Relaxed structures from a DFT study of a Si dangling bond (backed by three Si, a centre of the Pb family) near the interface of Si2N2O on Si(001)

They can include metastable forms and reference structures, such as a clean host or a free molecule. Learned potentials proposed many of the starting structures, and made any amorphous part.

A periodic cell (H7N50O25Si161, charge -1), relaxed in r2SCAN:
243
Lattice="11.5491 0 0 0 11.5491 0 -0.0578 0.2343 28.0609" pbc="T T T"
O 7.354 7.483 0.104
N 11.326 0.23 0.163
N 3.5 3.336 0.356
Si 9.492 3.909 0.716
Si 6.536 11.485 0.666
Si 1.38 0.336 0.888
Si 5.1 3.7 0.92
Si 5.888 7.633 0.862
Si 1.365 7.771 0.904
Si 9.699 0.098 0.978
Si 10.478 7.809 0.99
Si 2.072 4.024 1.136
Si 1.897 9.811 2.036
Si 5.814 1.81 2.103
Si 9.623 5.87 2.077
Si 5.96 9.647 2.095
Si 9.524 2.062 2.246
Si 5.584 5.712 2.183
Si 9.756 9.676 2.248
Si 1.67 2.088 2.409
Si 1.921 5.982 2.362
Si 7.644 5.815 3.444
Si 3.897 9.759 3.378
Si 3.806 1.918 3.483
Si 7.624 1.99 3.589
Si 11.473 5.778 3.597
Si 7.785 9.62 3.567
Si 0.091 9.75 3.614
Si 11.358 2.044 3.738
Si 3.825 5.93 3.689
Si 3.827 0.047 4.885
Si 3.832 3.882 4.868
Si 7.67 3.938 4.896
Si 7.681 7.706 4.912
Si 11.533 7.768 4.917
Si 3.866 7.897 4.915
Si 7.697 11.583 4.909
Si 11.51 0.079 5.009
Si 11.474 3.949 5.047
Si 1.922 0.075 6.294
Si 5.757 0.062 6.256
Si 1.926 3.896 6.271
Si 5.742 3.939 6.25
Si 9.54 3.938 6.338
Si 1.923 7.788 6.274
Si 5.768 7.804 6.302
Si 9.603 7.751 6.298
Si 9.577 11.598 6.335
Si 5.761 2.01 7.611
Si 1.937 5.828 7.614
Si 5.734 5.843 7.64
Si 1.92 1.999 7.654
Si 9.58 1.997 7.668
Si 9.586 5.842 7.692
Si 1.895 9.704 7.656
Si 5.762 9.727 7.666
Si 9.576 9.679 7.686
Si 3.846 2.025 8.996
Si 7.656 2.009 9.019
Si 11.528 2.003 9.001
Si 0.009 5.801 8.987
Si 3.821 5.819 9.017
Si 7.649 5.835 9.032
Si 3.826 9.723 9.02
Si 11.528 9.693 9.025
Si 7.658 9.723 9.059
Si 0.002 7.723 10.327
Si 3.819 7.762 10.327
Si -0.021 0.097 10.371
Si 3.835 0.132 10.375
Si 7.66 0.12 10.414
Si -0.008 3.9 10.406
Si 3.817 3.905 10.421
Si 7.663 3.903 10.42
Si 7.645 7.765 10.364
Si 9.614 7.722 11.647
Si 9.612 0.111 11.739
Si 1.909 0.171 11.734
Si 5.712 7.732 11.702
Si 1.917 7.755 11.698
Si 5.729 0.139 11.782
Si 1.895 3.899 11.82
Si 5.733 3.887 11.797
Si 9.612 3.895 11.776
Si 1.903 9.742 12.955
Si 5.697 9.68 12.986
Si 9.624 9.654 12.951
Si 5.747 5.829 13.11
Si 1.91 5.868 13.123
Si 9.573 5.858 13.079
Si 9.654 1.984 13.197
Si 1.877 2.004 13.277
Si 5.732 2.021 13.27
Si 7.666 9.543 14.211
Si 3.773 9.703 14.338
Si 0 9.812 14.286
Si 11.489 5.946 14.421
Si 3.851 5.803 14.501
Si 7.665 5.761 14.477
Si 7.738 1.979 14.562
Si 3.79 1.999 14.709
Si 11.509 2.06 14.721
Si 7.666 11.379 15.587
Si 7.605 7.741 15.729
Si 3.777 7.806 15.716
Si -0.026 7.974 15.663
Si 11.449 4.183 15.941
Si 3.799 11.451 15.907
Si 11.432 11.49 15.935
Si 7.909 3.926 15.955
Si 3.814 4.014 16.088
Si 9.561 8.19 16.915
Si 5.852 10.702 16.889
Si 1.851 7.866 17.075
Si 5.655 8.182 17.054
Si 5.931 3.687 17.204
Si 1.823 11.11 17.248
Si 9.365 11.098 17.166
Si 1.779 4.645 17.31
Si 9.739 4.197 17.552
O 9.303 0.983 17.997
N 1.7 6.309 18.024
N 1.904 9.45 17.974
N 9.1 9.573 18.048
N 6.095 2.209 18.259
Si 9.758 6.507 18.426
O 5.313 7.283 18.431
O 1.536 3.525 18.507
N 1.935 0.667 18.596
N 6.3 4.705 18.624
Si 6.17 0.512 18.716
N 8.262 7.131 19.082
Si 1.727 2.211 19.415
Si 5.498 5.988 19.416
Si 8.866 1.508 19.454
Si 6.634 3.28 19.507
Si 8.303 8.823 19.464
N 11.018 7.045 19.62
N 4.867 11.222 19.597
Si 3.322 0.349 19.698
Si 1.107 6.557 19.665
Si 1.655 9.457 19.677
N 7.515 0.503 19.86
H 7.922 6.647 19.907
O 6.825 9.386 19.926
N 3.369 2.051 19.974
N 8.221 3.033 20.002
N 4.101 5.15 19.995
O 0.08 9.657 20.034
N 2.11 7.913 20.333
O 10.116 1.194 20.442
N 2.525 10.633 20.596
Si 4.108 3.423 20.653
Si 10.845 8.387 20.7
Si 5.522 10.018 20.734
O 5.697 3.134 20.846
N 1.331 5.327 20.787
O 6.261 6.48 20.832
N 0.805 2.497 20.939
N 9.227 8.775 20.936
Si 2.991 5.484 21.238
N 4.729 8.603 21.433
Si 7.51 0.345 21.57
Si 10.84 2.084 21.587
Si 8.424 3.271 21.703
O 10.037 3.507 21.81
Si 1.335 3.913 21.775
Si 3.076 8.135 21.797
N 3.051 3.888 21.874
N 6.042 11.141 21.976
Si 5.908 7.462 22.102
H 7.682 4.434 22.171
O -0.026 8.182 22.174
Si 2.425 10.782 22.267
N 8.725 10.979 22.326
N 8.036 1.769 22.5
N 3.054 6.59 22.517
Si 8.688 9.296 22.467
N 7.169 8.484 22.745
O 3.62 11.724 22.722
O 1.079 11.426 22.837
N 2.586 9.263 22.979
Si 5.144 0.323 23.206
N 10.753 1.425 23.211
Si 9.139 0.715 23.401
N 5.176 2.033 23.385
H 6.049 2.542 23.384
N 0.806 4.264 23.439
N 5.38 6.397 23.469
H 6.779 8.841 23.618
Si 11.099 8.072 23.732
Si 0.811 1.087 23.881
O 7.944 6.073 23.872
N 10.529 6.498 23.94
N 9.736 9.126 23.908
N 2.204 2.121 23.958
Si 3.773 5.978 23.985
Si 3.878 2.607 24.292
N 3.499 4.315 24.439
Si 11.314 5.101 24.424
Si 6.522 5.973 24.613
Si 2.192 9.363 24.632
Si 1.894 3.674 24.659
Si 9.208 5.945 24.826
N 0.878 8.218 24.838
N 5.408 11.352 24.807
H 1.779 10.697 24.949
N 8.522 11.562 24.901
N 9.868 4.353 25.017
H 5.212 10.408 25.112
O 6.547 4.47 25.225
Si 9.209 10.031 25.273
O 0.565 0.72 25.448
N 3.204 6.782 25.411
O 3.457 9.297 25.726
O 6.431 7.109 25.786
N 0.654 5.545 25.883
Si 1.506 6.989 25.872
N 4.126 2.076 25.966
Si 5.413 0.97 26.06
N 6.859 1.951 26.14
O 8.082 9.189 26.108
O 8.915 6.681 26.249
N 9.788 1.737 26.322
N 1.631 3.249 26.33
O 10.415 10.488 26.279
Si 8.253 0.976 26.359
Si 9.757 3.431 26.443
Si 10.975 0.477 26.536
Si 6.872 3.619 26.593
Si 7.7 7.705 26.606
Si 3.548 7.948 26.644
Si 2.94 2.438 27.138
Si 0.791 4.425 27.254
N 8.365 3.881 27.363
N 1.986 7.682 27.388
O 5.443 11.653 27.452
O 5.78 4.233 27.577
H 10.019 8.187 27.639
N 10.785 3.977 27.695
O 4.712 8.031 27.729
O 2.404 1.019 27.784
N 8.137 0.284 27.999

A periodic cell (H7N50O25Si161, net moment 1 μB), relaxed in r2SCAN:
243
Lattice="11.5491 0 0 0 11.5491 0 -0.0578 0.2343 28.0609" pbc="T T T"
O 7.359 7.479 0.102
N 11.326 0.231 0.168
N 3.502 3.333 0.36
Si 9.492 3.912 0.717
Si 6.538 11.484 0.67
Si 1.382 0.334 0.893
Si 5.101 3.7 0.922
Si 5.894 7.631 0.864
Si 1.365 7.768 0.908
Si 9.7 0.098 0.983
Si 10.477 7.807 0.991
Si 2.075 4.023 1.14
Si 1.897 9.808 2.039
Si 5.814 1.809 2.104
Si 9.62 5.87 2.079
Si 5.962 9.644 2.097
Si 9.523 2.062 2.248
Si 5.584 5.71 2.186
Si 9.755 9.674 2.25
Si 1.67 2.086 2.412
Si 1.92 5.98 2.365
Si 7.642 5.814 3.447
Si 3.896 9.757 3.377
Si 3.806 1.917 3.484
Si 7.622 1.988 3.59
Si 11.471 5.775 3.598
Si 7.784 9.618 3.569
Si 0.09 9.748 3.615
Si 11.357 2.043 3.74
Si 3.825 5.929 3.69
Si 3.825 0.045 4.884
Si 3.83 3.881 4.868
Si 7.667 3.936 4.897
Si 7.678 7.704 4.913
Si 11.529 7.766 4.917
Si 3.863 7.896 4.915
Si 7.694 11.58 4.911
Si 11.507 0.076 5.011
Si 11.472 3.947 5.048
Si 1.92 0.072 6.294
Si 5.752 0.059 6.258
Si 1.924 3.895 6.27
Si 5.739 3.936 6.25
Si 9.537 3.935 6.337
Si 9.6 7.749 6.298
Si 1.92 7.785 6.272
Si 5.764 7.802 6.301
Si 9.574 11.595 6.335
Si 5.755 2.008 7.611
Si 1.934 5.827 7.612
Si 5.729 5.841 7.639
Si 1.916 1.997 7.651
Si 9.575 1.995 7.667
Si 9.581 5.839 7.691
Si 1.891 9.7 7.654
Si 5.755 9.722 7.668
Si 9.571 9.675 7.686
Si 3.84 2.022 8.995
Si 7.651 2.005 9.016
Si 11.524 2 8.997
Si 0.005 5.799 8.983
Si 3.816 5.818 9.016
Si 7.644 5.833 9.029
Si 3.818 9.715 9.022
Si 11.524 9.69 9.022
Si 7.653 9.719 9.057
Si -0.003 7.72 10.325
Si 3.81 7.754 10.335
Si 3.828 0.125 10.37
Si 7.654 0.117 10.411
Si 11.525 0.093 10.365
Si -0.012 3.898 10.401
Si 3.809 3.904 10.418
Si 7.655 3.901 10.415
Si 7.638 7.761 10.363
Si 9.609 7.723 11.642
Si 9.608 0.104 11.73
Si 1.903 0.161 11.728
Si 1.904 7.749 11.705
Si 5.708 7.732 11.705
Si 5.72 0.129 11.775
Si 1.886 3.896 11.82
Si 5.726 3.884 11.791
Si 9.605 3.891 11.767
Si 9.621 9.652 12.95
Si 1.9 9.736 12.957
Si 5.693 9.678 12.992
Si 5.727 5.824 13.105
Si 1.901 5.86 13.133
Si 9.566 5.854 13.068
Si 9.649 1.979 13.182
Si 1.879 1.996 13.267
Si 5.712 2.014 13.255
Si 7.667 9.548 14.213
Si 3.768 9.698 14.341
Si -0.004 9.808 14.283
Si 11.469 5.956 14.426
Si 7.723 1.946 14.527
Si 3.84 5.801 14.511
Si 7.654 5.791 14.457
Si 3.782 1.989 14.709
Si 11.505 2.028 14.7
Si 7.661 11.378 15.598
Si 3.774 7.804 15.722
Si 7.595 7.751 15.738
Si -0.026 7.979 15.673
Si 7.791 3.909 15.884
Si 11.505 4.147 15.909
Si 3.795 11.445 15.909
Si 11.442 11.481 15.938
Si 3.79 4.006 16.088
Si 9.555 8.219 16.912
Si 5.845 10.698 16.894
Si 1.853 7.864 17.084
Si 5.647 8.183 17.064
Si 5.883 3.679 17.221
Si 9.376 11.13 17.165
Si 9.657 4.431 17.32
Si 1.784 4.639 17.335
Si 1.83 11.106 17.259
O 9.328 1.032 17.992
N 1.685 6.301 18.033
N 1.909 9.445 17.98
N 9.105 9.597 18.051
N 6.095 2.203 18.254
O 5.319 7.277 18.437
O 1.498 3.508 18.51
Si 9.762 6.572 18.474
N 1.939 0.663 18.604
N 6.315 4.704 18.615
Si 6.163 0.505 18.719
N 8.259 7.16 19.098
Si 1.739 2.204 19.428
Si 5.508 5.983 19.422
Si 8.873 1.47 19.474
Si 6.665 3.275 19.488
Si 8.306 8.857 19.478
N 4.868 11.217 19.602
Si 3.326 0.344 19.709
Si 1.116 6.552 19.687
N 11.018 7.037 19.651
Si 1.66 9.453 19.683
N 7.516 0.492 19.861
N 8.277 3.036 19.94
H 7.914 6.688 19.929
O 6.824 9.395 19.931
N 3.387 2.051 19.965
N 4.117 5.137 19.996
O 0.081 9.652 20.024
N 2.109 7.909 20.34
O 10.138 1.172 20.443
N 2.525 10.629 20.602
Si 4.136 3.412 20.662
Si 10.849 8.4 20.722
Si 5.519 10.016 20.747
O 5.735 3.125 20.832
N 1.346 5.31 20.788
O 6.274 6.478 20.833
N 0.825 2.482 20.947
N 9.232 8.794 20.944
Si 3.008 5.472 21.243
N 4.732 8.596 21.433
Si 7.505 0.346 21.579
Si 10.859 2.067 21.592
Si 8.453 3.278 21.667
O 10.064 3.501 21.782
Si 1.354 3.898 21.79
Si 3.08 8.131 21.807
N 3.072 3.877 21.876
N 6.038 11.146 21.98
H 7.712 4.454 22.101
Si 5.912 7.457 22.109
O -0.018 8.197 22.187
Si 2.425 10.78 22.277
N 8.72 10.986 22.332
N 8.049 1.783 22.473
N 3.059 6.583 22.517
Si 8.688 9.302 22.482
N 7.171 8.485 22.747
O 3.618 11.732 22.712
O 1.078 11.426 22.841
N 2.595 9.261 22.987
Si 5.138 0.33 23.212
N 10.757 1.426 23.216
Si 9.141 0.724 23.404
N 5.173 2.041 23.379
H 6.052 2.541 23.414
N 0.812 4.262 23.438
N 5.384 6.392 23.467
H 6.787 8.823 23.632
Si 11.101 8.078 23.747
Si 0.817 1.086 23.892
O 7.947 6.062 23.863
N 10.534 6.501 23.935
N 9.736 9.131 23.914
N 2.204 2.125 23.96
Si 3.777 5.977 23.993
Si 3.878 2.61 24.3
N 3.498 4.317 24.444
Si 11.319 5.103 24.422
Si 6.527 5.969 24.613
Si 2.197 9.364 24.643
Si 1.893 3.678 24.673
Si 9.211 5.944 24.821
N 0.88 8.222 24.847
N 5.404 11.356 24.809
H 1.787 10.701 24.948
N 8.52 11.572 24.899
N 9.873 4.354 25.013
H 5.215 10.409 25.111
O 6.547 4.467 25.224
Si 9.205 10.04 25.278
N 3.209 6.79 25.409
O 0.567 0.718 25.454
O 3.458 9.302 25.739
O 6.436 7.111 25.779
N 0.669 5.537 25.875
Si 1.512 6.987 25.876
N 4.127 2.075 25.969
Si 5.414 0.969 26.068
N 6.858 1.953 26.142
O 8.077 9.194 26.106
O 8.919 6.688 26.239
N 9.791 1.741 26.323
N 1.631 3.242 26.338
O 10.411 10.495 26.282
Si 8.255 0.982 26.366
Si 9.759 3.436 26.443
Si 10.976 0.481 26.544
Si 6.871 3.621 26.597
Si 7.703 7.707 26.604
Si 3.552 7.948 26.651
Si 2.941 2.433 27.146
Si 0.795 4.423 27.258
N 8.366 3.885 27.361
N 1.99 7.675 27.393
O 5.445 11.65 27.455
O 5.779 4.235 27.578
H 10.019 8.186 27.64
N 10.785 3.985 27.695
O 4.718 8.026 27.732
O 2.407 1.013 27.789
N 8.139 0.286 28.001

A periodic cell (H7N50O25Si161, charge +1), relaxed in r2SCAN:
243
Lattice="11.5491 0 0 0 11.5491 0 -0.0578 0.2343 28.0609" pbc="T T T"
O 7.36 7.48 0.1
N 11.326 0.232 0.17
N 3.501 3.33 0.364
Si 9.491 3.912 0.718
Si 6.54 11.482 0.671
Si 1.382 0.33 0.894
Si 5.102 3.698 0.924
Si 5.897 7.629 0.865
Si 1.363 7.764 0.91
Si 9.7 0.097 0.984
Si 10.475 7.805 0.992
Si 2.075 4.019 1.144
Si 1.896 9.804 2.04
Si 5.813 1.806 2.105
Si 9.618 5.868 2.08
Si 5.963 9.642 2.098
Si 9.522 2.06 2.249
Si 5.585 5.708 2.186
Si 9.754 9.672 2.252
Si 1.669 2.082 2.414
Si 1.919 5.977 2.367
Si 7.64 5.808 3.449
Si 3.896 9.752 3.377
Si 3.805 1.911 3.484
Si 7.62 1.982 3.593
Si 11.469 5.771 3.598
Si 7.783 9.613 3.571
Si 0.089 9.743 3.617
Si 11.355 2.037 3.742
Si 3.825 5.924 3.689
Si 3.828 3.875 4.867
Si 7.663 3.93 4.898
Si 7.675 7.698 4.914
Si 11.527 7.76 4.917
Si 3.861 7.891 4.914
Si 3.823 11.588 4.885
Si 7.69 11.574 4.915
Si 11.505 0.07 5.013
Si 11.469 3.942 5.049
Si 1.92 0.066 6.295
Si 1.922 3.889 6.269
Si 5.734 3.929 6.252
Si 9.534 3.929 6.337
Si 9.597 7.742 6.297
Si 1.918 7.779 6.27
Si 5.76 7.795 6.301
Si 5.747 11.6 6.263
Si 9.571 11.588 6.336
Si 5.749 2.001 7.614
Si 1.931 5.821 7.611
Si 5.725 5.834 7.639
Si 1.914 1.992 7.651
Si 9.572 1.988 7.666
Si 9.578 5.833 7.689
Si 1.888 9.69 7.655
Si 5.748 9.711 7.673
Si 9.566 9.667 7.686
Si 3.833 2.015 9
Si 7.647 1.998 9.014
Si 11.521 1.993 8.995
Si 0.002 5.792 8.98
Si 3.811 5.81 9.018
Si 7.64 5.825 9.027
Si 3.81 9.702 9.031
Si 11.52 9.682 9.02
Si 7.648 9.71 9.058
Si -0.007 7.711 10.322
Si 3.82 0.115 10.371
Si 7.648 0.109 10.408
Si -0.016 3.892 10.397
Si 3.801 3.9 10.422
Si 7.649 3.894 10.411
Si 3.801 7.737 10.351
Si 7.633 7.752 10.362
Si 11.522 11.634 10.36
Si 9.605 7.72 11.638
Si 1.895 0.149 11.729
Si 1.885 7.737 11.72
Si 5.71 7.727 11.713
Si 9.605 11.642 11.721
Si 5.715 0.121 11.772
Si 1.874 3.888 11.825
Si 5.721 3.876 11.789
Si 9.6 3.882 11.758
Si 9.618 9.646 12.947
Si 1.895 9.726 12.962
Si 5.686 9.675 12.994
Si 5.71 5.811 13.107
Si 9.558 5.844 13.059
Si 5.699 2.006 13.25
Si 9.643 1.97 13.167
Si 1.89 5.842 13.156
Si 1.877 1.985 13.265
Si 7.666 9.558 14.209
Si 3.764 9.697 14.343
Si -0.013 9.806 14.284
Si 7.654 5.811 14.448
Si 11.434 5.97 14.447
Si 7.719 1.926 14.505
Si 3.833 5.798 14.524
Si 3.775 1.981 14.711
Si 11.495 2.002 14.684
Si 7.656 11.378 15.607
Si 3.768 7.805 15.724
Si 7.57 7.76 15.734
Si -0.031 7.983 15.691
Si 7.744 3.891 15.854
Si -0.022 4.108 15.915
Si 3.792 11.442 15.911
Si 11.446 11.475 15.943
Si 3.781 3.998 16.09
Si 9.53 8.232 16.893
Si 5.838 10.702 16.901
Si 1.858 7.868 17.094
Si 5.632 8.192 17.073
Si 5.861 3.684 17.235
Si 9.627 4.564 17.186
Si 9.383 11.142 17.163
Si 1.835 11.11 17.268
Si 1.797 4.643 17.357
O 9.343 1.049 17.986
N 1.684 6.303 18.038
N 1.912 9.446 17.982
N 9.108 9.594 18.043
N 6.098 2.209 18.25
O 5.322 7.28 18.44
O 1.488 3.507 18.515
Si 9.772 6.584 18.511
N 1.944 0.667 18.608
N 6.323 4.713 18.61
Si 6.163 0.51 18.723
N 8.264 7.174 19.093
Si 1.748 2.206 19.438
Si 5.512 5.988 19.429
Si 8.885 1.465 19.475
Si 6.681 3.281 19.481
Si 8.306 8.873 19.484
N 4.872 11.219 19.604
Si 3.331 0.346 19.716
Si 1.129 6.554 19.701
N 11.024 7.042 19.653
Si 1.665 9.457 19.689
N 7.522 0.499 19.855
N 8.306 3.05 19.906
H 7.907 6.704 19.923
O 6.824 9.403 19.926
N 3.4 2.056 19.961
N 4.126 5.137 19.998
O 0.081 9.654 20.015
N 2.112 7.913 20.343
O 10.153 1.171 20.436
N 2.527 10.631 20.605
Si 4.152 3.411 20.669
Si 10.852 8.415 20.732
O 5.755 3.128 20.825
N 1.354 5.307 20.79
O 6.289 6.486 20.829
Si 5.521 10.021 20.755
N 9.234 8.802 20.942
N 0.838 2.48 20.952
Si 3.017 5.471 21.249
N 4.737 8.596 21.431
Si 7.509 0.354 21.579
Si 10.871 2.065 21.594
Si 8.472 3.289 21.652
O 10.081 3.505 21.764
Si 1.364 3.895 21.802
Si 3.086 8.134 21.815
N 3.084 3.877 21.878
N 6.042 11.156 21.979
H 7.732 4.472 22.067
Si 5.918 7.458 22.114
O -0.014 8.204 22.188
Si 2.429 10.785 22.282
N 8.726 10.995 22.327
N 8.062 1.796 22.455
N 3.063 6.585 22.518
Si 8.69 9.311 22.487
O 3.624 0.194 22.696
N 7.174 8.491 22.746
O 1.081 11.431 22.842
N 2.602 9.266 22.991
Si 5.14 0.338 23.213
N 10.762 1.432 23.215
Si 9.146 0.732 23.404
N 5.175 2.051 23.375
H 6.055 2.545 23.436
N 0.816 4.264 23.438
N 5.388 6.392 23.464
H 6.797 8.818 23.638
Si 11.103 8.081 23.753
Si 0.822 1.09 23.897
O 7.948 6.06 23.857
N 10.536 6.503 23.932
N 9.739 9.138 23.912
N 2.206 2.132 23.96
Si 3.781 5.98 23.999
Si 3.88 2.614 24.306
N 3.5 4.322 24.447
Si 11.322 5.106 24.422
Si 6.531 5.968 24.613
Si 1.894 3.685 24.682
Si 2.2 9.367 24.65
Si 9.212 5.946 24.818
N 0.883 8.224 24.849
N 5.402 11.36 24.806
H 1.789 10.706 24.947
N 8.52 11.579 24.893
N 9.876 4.356 25.01
H 5.219 10.412 25.107
O 6.548 4.467 25.223
Si 9.205 10.046 25.279
N 3.213 6.797 25.409
O 0.569 0.72 25.456
O 3.458 9.308 25.746
O 6.438 7.115 25.773
N 0.679 5.533 25.87
Si 1.516 6.987 25.877
N 4.128 2.076 25.971
Si 5.415 0.97 26.072
N 6.858 1.954 26.141
O 8.075 9.198 26.1
O 8.921 6.692 26.233
N 9.792 1.744 26.32
N 1.632 3.239 26.343
O 10.41 10.5 26.28
Si 8.256 0.986 26.367
Si 9.76 3.439 26.443
Si 10.977 0.485 26.546
Si 6.871 3.622 26.598
Si 7.703 7.711 26.602
Si 3.554 7.952 26.656
Si 2.942 2.43 27.15
Si 0.796 4.422 27.262
N 8.366 3.887 27.36
N 1.991 7.673 27.395
O 5.447 11.647 27.455
O 5.777 4.234 27.578
H 10.016 8.185 27.641
N 10.784 3.99 27.694
O 4.721 8.026 27.734
O 2.408 1.009 27.791
N 8.141 0.287 28

A periodic cell (H7N50O25Si161, charge +1), relaxed in HSE06:
243
Lattice="11.5491 0 0 0 11.5491 0 -0.0578 0.2343 28.0609" pbc="T T T"
O 7.347 7.493 0.09
N 11.328 0.229 0.166
N 3.508 3.321 0.374
Si 9.504 3.913 0.727
Si 6.548 11.496 0.673
Si 1.381 0.327 0.894
Si 5.102 3.692 0.942
Si 5.888 7.634 0.859
Si 1.359 7.757 0.91
Si 9.705 0.101 0.978
Si 10.473 7.803 1.011
Si 2.083 4.013 1.147
Si 1.889 9.8 2.041
Si 5.819 1.805 2.124
Si 9.62 5.865 2.095
Si 5.961 9.649 2.094
Si 5.584 5.713 2.19
Si 9.529 2.059 2.253
Si 9.754 9.679 2.256
Si 1.672 2.077 2.416
Si 1.919 5.974 2.369
Si 3.894 9.755 3.375
Si 3.806 1.908 3.49
Si 7.638 5.81 3.454
Si 7.629 1.985 3.602
Si 11.472 5.77 3.604
Si 7.78 9.616 3.571
Si 0.089 9.743 3.62
Si 11.359 2.037 3.747
Si 3.824 5.927 3.693
Si 3.829 3.876 4.867
Si 7.665 3.934 4.904
Si 7.675 7.701 4.915
Si 11.526 7.76 4.918
Si 3.859 7.896 4.915
Si 3.821 11.586 4.889
Si 7.691 11.574 4.918
Si 11.506 0.07 5.017
Si 11.472 3.942 5.054
Si 1.919 0.065 6.299
Si 5.747 0.052 6.264
Si 1.925 3.889 6.271
Si 5.734 3.93 6.253
Si 9.536 3.931 6.341
Si 9.596 7.744 6.298
Si 1.916 7.781 6.271
Si 5.759 7.797 6.302
Si 9.572 11.588 6.339
Si 5.747 2.002 7.614
Si 1.93 5.822 7.611
Si 5.723 5.836 7.639
Si 1.913 1.992 7.652
Si 9.571 1.989 7.667
Si 9.577 5.835 7.691
Si 1.887 9.691 7.657
Si 5.747 9.712 7.673
Si 9.566 9.667 7.687
Si 3.832 2.016 9
Si 7.645 1.998 9.014
Si 11.52 1.994 8.995
Si 0.002 5.793 8.98
Si 3.81 5.811 9.018
Si 7.638 5.826 9.027
Si 3.809 9.702 9.031
Si 11.519 9.681 9.021
Si 7.647 9.711 9.057
Si -0.008 7.711 10.322
Si 3.798 7.738 10.349
Si 3.818 0.116 10.369
Si 7.645 0.11 10.407
Si 11.52 0.085 10.359
Si -0.017 3.893 10.396
Si 3.797 3.901 10.422
Si 7.646 3.895 10.41
Si 7.631 7.753 10.362
Si 9.604 7.72 11.636
Si 1.894 0.149 11.725
Si 1.884 7.736 11.72
Si 5.706 7.728 11.71
Si 9.603 11.641 11.719
Si 5.712 0.12 11.77
Si 1.872 3.888 11.825
Si 5.718 3.876 11.788
Si 9.599 3.882 11.757
Si 9.617 9.645 12.946
Si 1.895 9.727 12.959
Si 5.683 9.675 12.993
Si 5.705 5.814 13.104
Si 9.556 5.845 13.056
Si 5.693 2.004 13.246
Si 9.642 1.969 13.163
Si 1.885 5.843 13.157
Si 1.875 1.983 13.263
Si 7.663 9.555 14.203
Si 3.761 9.694 14.342
Si -0.011 9.807 14.28
Si 7.651 5.814 14.442
Si 11.428 5.975 14.449
Si 7.715 1.919 14.497
Si 3.83 5.799 14.523
Si 3.771 1.975 14.709
Si 11.492 1.994 14.681
Si 7.653 11.371 15.603
Si 3.764 7.805 15.725
Si 7.57 7.764 15.73
Si -0.032 7.991 15.691
Si 7.724 3.887 15.838
Si -0.018 4.104 15.907
Si 3.789 11.436 15.911
Si 11.446 11.468 15.946
Si 3.776 3.996 16.081
Si 9.527 8.24 16.893
Si 5.837 10.694 16.9
Si 9.616 4.604 17.139
Si 1.853 7.865 17.098
Si 5.633 8.186 17.068
Si 5.853 3.675 17.237
Si 9.379 11.139 17.159
Si 1.837 11.102 17.275
Si 1.796 4.641 17.357
O 9.337 1.04 17.987
N 1.679 6.299 18.037
N 1.911 9.442 17.987
N 9.106 9.597 18.041
N 6.094 2.203 18.246
O 5.329 7.264 18.427
O 1.492 3.492 18.501
Si 9.773 6.606 18.507
N 1.952 0.658 18.616
N 6.319 4.701 18.607
Si 6.161 0.505 18.723
N 8.266 7.182 19.092
Si 1.753 2.202 19.44
Si 5.512 5.979 19.424
Si 8.881 1.46 19.474
Si 6.679 3.269 19.478
Si 8.31 8.88 19.481
N 4.874 11.217 19.603
Si 3.333 0.34 19.72
Si 1.131 6.551 19.702
N 11.026 7.037 19.654
Si 1.67 9.452 19.693
N 7.515 0.502 19.857
N 8.309 3.047 19.893
H 7.898 6.713 19.916
O 6.83 9.412 19.926
N 3.4 2.051 19.965
N 4.128 5.127 19.995
O 0.091 9.646 20.025
N 2.115 7.906 20.342
O 10.151 1.172 20.431
N 2.54 10.621 20.612
Si 4.154 3.409 20.666
Si 10.855 8.409 20.731
O 5.755 3.122 20.82
N 1.362 5.301 20.786
O 6.282 6.484 20.822
Si 5.527 10.025 20.759
N 0.839 2.48 20.946
N 9.24 8.811 20.936
Si 3.021 5.469 21.244
N 4.742 8.6 21.431
Si 7.508 0.356 21.579
Si 10.87 2.064 21.587
Si 8.475 3.282 21.637
O 10.081 3.501 21.751
Si 1.369 3.889 21.804
Si 3.092 8.136 21.81
N 3.088 3.877 21.877
N 6.041 11.162 21.982
H 7.735 4.465 22.053
Si 5.917 7.455 22.109
O -0.026 8.185 22.19
Si 2.434 10.779 22.29
N 8.72 10.994 22.328
N 8.068 1.793 22.446
N 3.081 6.584 22.507
Si 8.691 9.31 22.481
N 7.178 8.485 22.736
O 3.628 11.728 22.72
O 1.092 11.443 22.838
N 2.595 9.257 22.99
Si 5.143 0.34 23.224
N 10.765 1.43 23.205
Si 9.151 0.733 23.397
N 5.17 2.051 23.383
H 6.047 2.549 23.435
N 0.813 4.264 23.434
N 5.392 6.394 23.464
H 6.806 8.803 23.63
Si 11.095 8.076 23.754
Si 0.825 1.098 23.892
O 7.951 6.048 23.863
N 10.531 6.502 23.949
N 9.738 9.14 23.907
N 2.201 2.147 23.962
Si 3.785 5.983 23.993
Si 3.871 2.618 24.308
N 3.497 4.329 24.446
Si 11.319 5.101 24.42
Si 6.535 5.98 24.619
Si 2.188 9.354 24.648
Si 1.891 3.702 24.692
Si 9.208 5.942 24.83
N 0.876 8.211 24.846
N 5.415 11.369 24.817
H 1.754 10.69 24.932
N 8.532 11.592 24.892
N 9.879 4.359 25.022
H 5.206 10.429 25.124
O 6.549 4.493 25.256
Si 9.21 10.056 25.272
O 0.567 0.719 25.447
N 3.212 6.809 25.397
O 6.443 7.144 25.757
O 3.437 9.313 25.752
N 0.709 5.505 25.852
Si 1.518 6.978 25.869
N 4.129 2.082 25.971
Si 5.426 0.988 26.071
N 6.87 1.968 26.14
O 8.09 9.206 26.099
O 8.91 6.694 26.238
N 9.8 1.75 26.325
N 1.64 3.231 26.348
O 10.413 10.505 26.274
Si 8.264 0.995 26.369
Si 10.98 0.487 26.542
Si 9.768 3.443 26.453
Si 6.883 3.63 26.614
Si 7.703 7.725 26.598
Si 3.541 7.956 26.655
Si 2.947 2.427 27.156
Si 0.808 4.413 27.263
N 8.38 3.887 27.374
N 1.982 7.66 27.391
O 5.457 11.676 27.461
O 5.796 4.219 27.609
N 10.793 3.998 27.699
O 4.706 8.021 27.734
H 10.008 8.173 27.661
O 2.41 1.008 27.798
N 8.146 0.298 28.001
